Relaxed surfaces of CoNi8 (I4/mmm)

Miller indices refer to the conventional cell with roughly a = 7.4 Å, c = 3.5 Å. A slab's termination, or an adsorbate's site, needn't be the most stable one. Unless it was free, the lattice is the bulk crystal's, which may come from another functional.

A (301) slab (6 Co and 48 Ni atoms, net moment 48.3 μB), relaxed in r2SCAN:
54
Lattice="7.3663 0 0 3.6832 6.4004 0 0 0 24.0796" pbc="T T F"
Ni 2.462 1.421 7.031
Ni 4.905 1.421 7.031
Ni 7.366 1.42 7.049
Ni 6.136 3.549 7.047
Ni 8.596 3.549 7.047
Ni 4.909 5.682 7.041
Ni 7.366 5.69 7.043
Ni 9.824 5.682 7.041
Co 3.683 3.547 7.06
Ni 2.451 0.003 9.029
Ni 4.915 0.003 9.029
Ni 3.683 2.135 9.015
Ni 6.145 2.13 9.035
Ni 8.588 2.13 9.035
Ni 2.463 4.279 9.016
Ni 4.904 4.279 9.016
Ni 7.366 4.271 9.034
Co 3.683 6.397 9.006
Ni 1.218 0.728 11.024
Ni 3.683 0.718 11.043
Ni 6.149 0.728 11.024
Ni 2.449 2.856 11.033
Ni 4.918 2.856 11.033
Co 7.366 2.855 11.025
Ni 3.683 4.993 11.027
Ni 6.149 4.983 11.044
Ni 8.583 4.983 11.044
Ni 7.366 1.443 13.036
Ni 6.149 3.579 13.035
Ni 8.583 3.579 13.035
Ni 4.918 5.706 13.046
Ni 9.815 5.706 13.046
Ni 2.466 1.433 13.056
Ni 4.901 1.433 13.056
Ni 3.683 3.569 13.053
Co 7.366 5.707 13.055
Ni 2.462 0.031 15.045
Ni 4.904 0.031 15.045
Ni 7.366 4.291 15.046
Ni 7.366 0.027 15.064
Co 3.683 2.165 15.074
Ni 6.134 2.158 15.051
Ni 8.598 2.158 15.051
Ni 4.904 4.283 15.064
Ni 9.829 4.283 15.064
Ni 1.222 0.74 17.048
Ni 3.683 0.742 17.031
Ni 6.145 0.74 17.048
Ni 2.457 2.88 17.038
Ni 4.909 2.88 17.038
Ni 7.366 2.872 17.037
Co 3.683 5.014 17.019
Ni 6.136 5.013 17.033
Ni 8.596 5.013 17.033

A (110) slab (2 Co and 16 Ni atoms, net moment 15.8 μB), relaxed in r2SCAN:
18
Lattice="3.4897 0 0 1.7448 5.2088 0 0 0 22.691" pbc="T T F"
Ni 1.745 0 7.057
Ni 3.49 1.743 7.076
Ni 1.745 3.466 7.076
Co 0 0 8.696
Ni 1.745 1.722 8.736
Ni 3.49 3.487 8.736
Ni 1.745 0 10.462
Ni 3.49 1.729 10.475
Ni 1.745 3.48 10.475
Ni 0 0 12.229
Ni 1.745 1.729 12.216
Ni 3.49 3.48 12.216
Co 1.745 0 13.995
Ni 3.49 1.722 13.955
Ni 1.745 3.487 13.955
Ni 0 0 15.634
Ni 1.745 1.743 15.615
Ni 3.49 3.466 15.615

A (411) slab (7 Co and 56 Ni atoms, net moment 55.3 μB), relaxed in r2SCAN:
63
Lattice="7.3845 0 0 1.2005 8.0622 0 0 0 24.6188" pbc="T T F"
Ni 1.234 1.992 7.115
Ni 3.679 1.972 7.116
Ni 6.154 1.996 7.105
Ni 3.652 8.036 7.565
Ni 6.127 8.047 7.575
Co 8.583 8.056 7.609
Ni 2.431 6.011 8.088
Ni 4.893 6.01 8.101
Ni 7.363 6.011 8.104
Ni 1.204 3.962 8.563
Ni 3.675 3.954 8.562
Ni 6.13 3.958 8.575
Ni 2.457 1.903 9.141
Co 4.919 1.902 9.117
Ni 7.361 1.895 9.13
Ni 2.429 7.869 9.668
Ni 4.89 7.882 9.679
Ni 7.342 7.883 9.665
Ni 1.2 5.806 10.203
Ni 3.66 5.806 10.196
Ni 6.122 5.81 10.2
Ni 4.885 3.749 10.697
Co 2.438 3.756 10.68
Ni 7.372 3.766 10.715
Ni 1.217 1.702 11.245
Ni 3.674 1.707 11.235
Ni 6.132 1.697 11.244
Ni 1.186 7.692 11.791
Ni 3.658 7.699 11.801
Ni 6.11 7.687 11.805
Ni 2.414 5.628 12.298
Ni 4.897 5.644 12.32
Co 7.348 5.636 12.309
Ni 1.202 3.586 12.814
Ni 3.654 3.574 12.818
Ni 6.126 3.581 12.828
Ni 2.437 1.503 13.384
Ni 4.895 1.508 13.374
Ni 7.364 1.514 13.375
Ni 2.427 7.524 13.922
Co 4.874 7.517 13.938
Ni 7.324 7.507 13.904
Ni 1.19 5.462 14.419
Ni 3.652 5.467 14.423
Ni 6.111 5.467 14.416
Ni 2.422 3.39 14.94
Ni 4.883 3.403 14.95
Ni 7.355 3.39 14.953
Co 1.192 1.308 15.502
Ni 3.654 1.307 15.478
Ni 6.135 1.316 15.489
Ni 1.182 7.315 16.044
Ni 3.637 7.318 16.057
Ni 6.108 7.311 16.056
Ni 2.419 5.263 16.518
Ni 4.881 5.261 16.53
Ni 7.334 5.262 16.515
Ni 1.184 3.226 17.044
Co 6.114 3.217 17.01
Ni 3.659 3.237 17.054
Ni 2.432 1.239 17.503
Ni 4.878 1.218 17.504
Ni 7.342 1.215 17.513

A (211) slab (5 Co and 40 Ni atoms, net moment 39.5 μB), relaxed in r2SCAN with the first 15 atoms held:
45
Lattice="5.4933 0 0 -1.6626 7.1949 0 0 0 25.2127" pbc="T T F"
Ni 1.077 1.518 11.01
Ni 0.533 3.915 11.016
Ni -0.021 6.321 11.009
Co 4.385 2.283 11.812
Ni 3.831 4.669 11.824
Ni 3.276 7.091 11.801
Ni 2.743 0.65 12.608
Ni 2.2 3.047 12.615
Ni 1.635 5.439 12.616
Ni 0.533 1.409 13.405
Ni -0.032 3.801 13.406
Ni -0.575 6.198 13.412
Ni 3.831 2.179 14.197
Co 3.276 4.565 14.208
Ni 2.722 6.952 14.219
Ni 0.544 0.113 7.115
Ni 0.001 2.518 7.11
Co -0.559 4.916 7.143
Ni 3.858 0.892 7.829
Ni 3.31 3.277 7.822
Ni 2.758 5.679 7.822
Ni 1.672 1.64 8.61
Ni 1.127 4.044 8.588
Ni 0.562 6.446 8.58
Ni 4.936 2.392 9.431
Ni -1.108 4.809 9.416
Co 3.831 7.19 9.398
Ni 3.298 0.76 10.227
Ni 2.732 3.155 10.232
Ni 2.179 5.562 10.222
Ni 2.2 0.525 14.998
Ni 1.644 2.93 14.989
Ni 1.099 5.334 14.997
Ni -0.021 1.283 15.803
Ni -0.578 3.685 15.797
Ni -1.139 6.077 15.796
Ni 3.233 2.028 16.622
Ni 2.68 4.437 16.611
Co 2.131 6.839 16.647
Ni 1.632 0.404 17.408
Ni 1.073 2.8 17.396
Ni 0.516 5.202 17.391
Ni 4.927 1.161 18.081
Ni 4.377 3.559 18.071
Ni 3.821 5.967 18.082
